Relaxed point defects in Nd3MgAlS7 (P63)

Each is one defect in a periodic cell, named by the atoms that it adds and removes. Nearby atoms may have rearranged, and its site needn't be the most stable one. Unless it was free, the lattice is the bulk crystal's, which may come from another functional.

P in place of one S atom (Al4Mg4Nd12PS27, charge -1), relaxed in r2SCAN:
48
Lattice="10.01 0 0 5.005 8.6689 0 0 0 12.3643" pbc="T T T"
Nd 12.387 6.683 0.029
Nd 8.049 7.379 0.038
Nd 9.601 3.272 0.158
Al 4.983 2.867 0.542
Mg 9.999 0.048 1.268
S 6.881 3.686 1.419
S 3.364 4.14 1.44
S 10.036 5.836 1.403
S 4.719 0.837 1.459
S 13.318 7.422 2.678
S 6.904 7.81 2.694
P 9.762 2.133 2.816
Nd 6.998 1.313 3.133
Nd 2.594 1.986 3.129
Nd 5.407 5.399 3.119
Al 10.029 5.79 3.628
Mg 10.011 0.025 4.309
S 4.997 2.892 4.498
S 11.669 4.551 4.549
S 8.095 5.045 4.512
S 10.295 7.819 4.571
S 1.717 1.207 5.836
S 5.233 6.628 5.797
S 8.085 0.791 5.852
Nd 9.584 3.218 6.085
Nd 12.374 6.664 6.239
Nd 8.07 7.36 6.234
Al 5.017 2.881 6.72
Mg 5.014 8.66 7.402
S 6.928 3.674 7.6
S 3.407 4.149 7.648
S 10.021 5.73 7.577
S 4.742 0.844 7.653
S 9.791 2.046 8.855
S 13.352 7.427 8.892
S 6.907 7.816 8.899
Nd 6.988 1.298 9.301
Nd 2.629 1.987 9.283
Nd 5.446 5.377 9.333
Al 10.004 5.754 9.81
Mg 10.009 0.008 10.497
S 4.993 2.861 10.673
S 11.627 4.509 10.739
S 8.102 4.978 10.724
S 10.29 7.802 10.716
S 1.678 1.224 11.94
S 8.117 0.84 11.964
S 5.233 6.62 11.98

P in place of one S atom (Al4Mg4Nd12PS27, charge +1), loosely relaxed in r2SCAN:
48
Lattice="10.01 0 0 5.005 8.6689 0 0 0 12.3643" pbc="T T T"
Nd 9.617 3.318 0.014
Nd 12.399 6.714 0.037
Al 5.041 2.902 0.538
Mg 5.111 8.638 1.178
S 9.999 5.854 1.321
S 4.852 0.818 1.412
S 6.936 3.7 1.436
S 3.405 4.14 1.476
S 13.433 7.599 2.708
S 6.954 7.812 2.688
Nd 2.782 1.829 3.041
P 9.912 2.383 2.986
Nd 5.439 5.414 3.113
Nd 6.973 1.367 3.189
Al 9.749 5.79 3.512
S 11.053 3.935 4.024
Mg 0.054 0.047 4.385
S 4.956 2.903 4.493
S 7.951 5.027 4.579
S 10.37 7.659 4.565
S 5.216 6.636 5.841
S 8.045 0.782 5.912
S 1.702 1.222 5.879
Nd 9.434 3.189 6.262
Nd 8.064 7.385 6.277
Nd 12.419 6.719 6.376
Al 4.98 2.869 6.719
Mg 0.047 0.006 7.457
S 10.049 5.72 7.542
S 6.876 3.675 7.62
S 3.348 4.156 7.577
S 4.744 0.839 7.655
S 9.78 2.057 8.943
S 13.349 7.453 8.928
S 6.928 7.834 8.959
Nd 6.97 1.325 9.347
Nd 2.637 2.012 9.295
Nd 5.423 5.397 9.325
Al 10.054 5.768 9.779
Mg 0.022 0.024 10.527
S 4.992 2.897 10.671
S 11.684 4.541 10.722
S 8.125 4.993 10.655
S 10.342 7.816 10.688
S 1.713 1.259 12.008
S 5.25 6.608 11.996
S 8.178 0.866 12.057
Nd 8.074 7.39 12.29

P in place of one S atom (Al4Mg4Nd12PS27, charge +3), loosely relaxed in r2SCAN:
48
Lattice="10.01 0 0 5.005 8.6689 0 0 0 12.3643" pbc="T T T"
Al 4.976 2.846 0.534
Mg 5.042 8.575 1.147
S 7.013 3.893 1.197
S 10.12 5.855 1.299
S 4.712 0.835 1.452
S 3.433 4.153 1.484
P 8.414 3.046 2.612
S 13.437 7.444 2.737
S 6.836 7.966 2.774
Nd 5.423 5.408 3.115
Nd 2.748 2.017 3.187
Nd 6.679 0.818 3.351
Al 10.146 5.66 3.496
S 8.217 4.555 4.123
S 5.063 2.875 4.473
S 11.64 4.381 4.518
Mg 5.036 8.472 4.486
S 10.173 7.573 4.643
S 1.617 1.245 5.781
S 8.158 0.727 5.856
S 5.377 6.485 5.903
Nd 12.444 6.547 6.302
Nd 9.616 3.21 6.399
Nd 8.05 7.524 6.443
Al 5.026 2.883 6.716
S 10.024 5.783 7.536
Mg 4.994 8.652 7.515
S 6.945 3.649 7.592
S 3.385 4.113 7.628
S 4.732 0.861 7.654
S 9.796 2.068 9.008
S 13.355 7.431 8.951
S 6.919 7.898 9.002
Nd 6.972 1.293 9.345
Nd 5.463 5.403 9.292
Nd 2.692 2.024 9.398
Al 10.072 5.86 9.755
Mg 0.022 0.022 10.564
S 11.715 4.583 10.638
S 8.146 5.078 10.591
S 5.057 2.923 10.696
S 10.326 7.88 10.714
S 5.291 6.578 12.012
S 8.16 0.884 12.126
S 1.669 1.285 12.097
Nd 9.657 3.386 12.178
Nd 12.447 6.701 12.295
Nd 8.086 7.4 12.351

P in place of one S atom (Al4Mg4Nd12PS27, atomic moments summing to 0.5 μB), loosely relaxed in r2SCAN:
48
Lattice="10.01 0 0 5.005 8.6689 0 0 0 12.3643" pbc="T T T"
Nd 9.593 3.274 0.004
Nd 12.393 6.668 0.01
Nd 8.075 7.37 0.012
Al 4.99 2.882 0.527
Mg 5.044 8.639 1.155
S 4.734 0.841 1.447
S 6.897 3.681 1.408
S 10.037 5.788 1.387
S 3.372 4.148 1.452
S 13.374 7.519 2.676
S 6.9 7.857 2.699
P 9.774 2.128 2.793
Nd 2.67 1.969 3.139
Nd 5.431 5.4 3.105
Nd 6.937 1.321 3.155
Al 9.993 5.784 3.612
Mg 0.008 0.011 4.361
S 4.994 2.908 4.498
S 11.595 4.476 4.5
S 8.085 4.987 4.493
S 10.291 7.799 4.561
S 1.703 1.206 5.842
S 5.236 6.603 5.797
S 8.081 0.787 5.872
Nd 9.565 3.222 6.187
Nd 12.38 6.638 6.222
Nd 8.062 7.347 6.239
Al 5.006 2.868 6.721
Mg 5.011 8.642 7.415
S 4.736 0.827 7.639
S 6.918 3.663 7.599
S 3.387 4.136 7.626
S 10.033 5.74 7.566
S 9.786 2.039 8.89
S 13.343 7.412 8.885
S 6.909 7.809 8.901
Nd 6.977 1.283 9.292
Nd 2.642 1.973 9.28
Nd 5.433 5.369 9.309
Al 10.026 5.765 9.796
Mg 5.01 8.655 10.477
S 4.997 2.863 10.66
S 11.652 4.51 10.71
S 8.107 4.994 10.684
S 10.308 7.805 10.714
S 1.682 1.217 11.946
S 8.132 0.831 11.976
S 5.247 6.593 11.974

P in place of one S atom (Al4Mg4Nd12PS27, charge +2, atomic moments summing to 0.5 μB), loosely relaxed in r2SCAN:
48
Lattice="10.01 0 0 5.005 8.6689 0 0 0 12.3643" pbc="T T T"
Nd 12.408 6.719 0.007
Al 5.114 2.877 0.532
Mg 5.094 8.619 1.159
S 10.001 5.82 1.303
S 4.879 0.792 1.397
S 3.477 4.142 1.449
S 7.027 3.637 1.482
S 13.439 7.594 2.714
S 6.936 7.843 2.703
Nd 2.822 1.848 2.976
P 9.877 2.471 3.126
Nd 5.475 5.396 3.107
Nd 6.905 1.285 3.262
Al 9.727 5.837 3.492
S 11.084 3.986 4.033
Mg 5.015 8.577 4.422
S 4.935 2.908 4.489
S 7.96 5.05 4.583
S 10.374 7.67 4.572
S 1.633 1.239 5.752
S 8.048 0.763 5.943
S 5.226 6.586 5.883
Nd 9.409 3.215 6.295
Nd 8.055 7.404 6.281
Nd 12.422 6.69 6.406
Al 4.952 2.873 6.717
Mg 0.038 0.008 7.475
S 10.031 5.74 7.532
S 4.694 0.848 7.645
S 6.859 3.662 7.609
S 3.317 4.14 7.588
S 13.345 7.443 8.944
S 9.789 2.068 8.958
S 6.926 7.866 8.956
Nd 6.961 1.304 9.319
Nd 5.426 5.407 9.305
Nd 2.662 2.027 9.356
Al 10.057 5.799 9.761
Mg 0.025 0.022 10.53
S 8.12 5.017 10.616
S 5.038 2.908 10.671
S 11.685 4.559 10.701
S 10.335 7.836 10.682
S 8.182 0.86 12.044
S 5.271 6.601 11.991
S 1.707 1.282 12.067
Nd 9.591 3.328 12.249
Nd 8.08 7.395 12.283
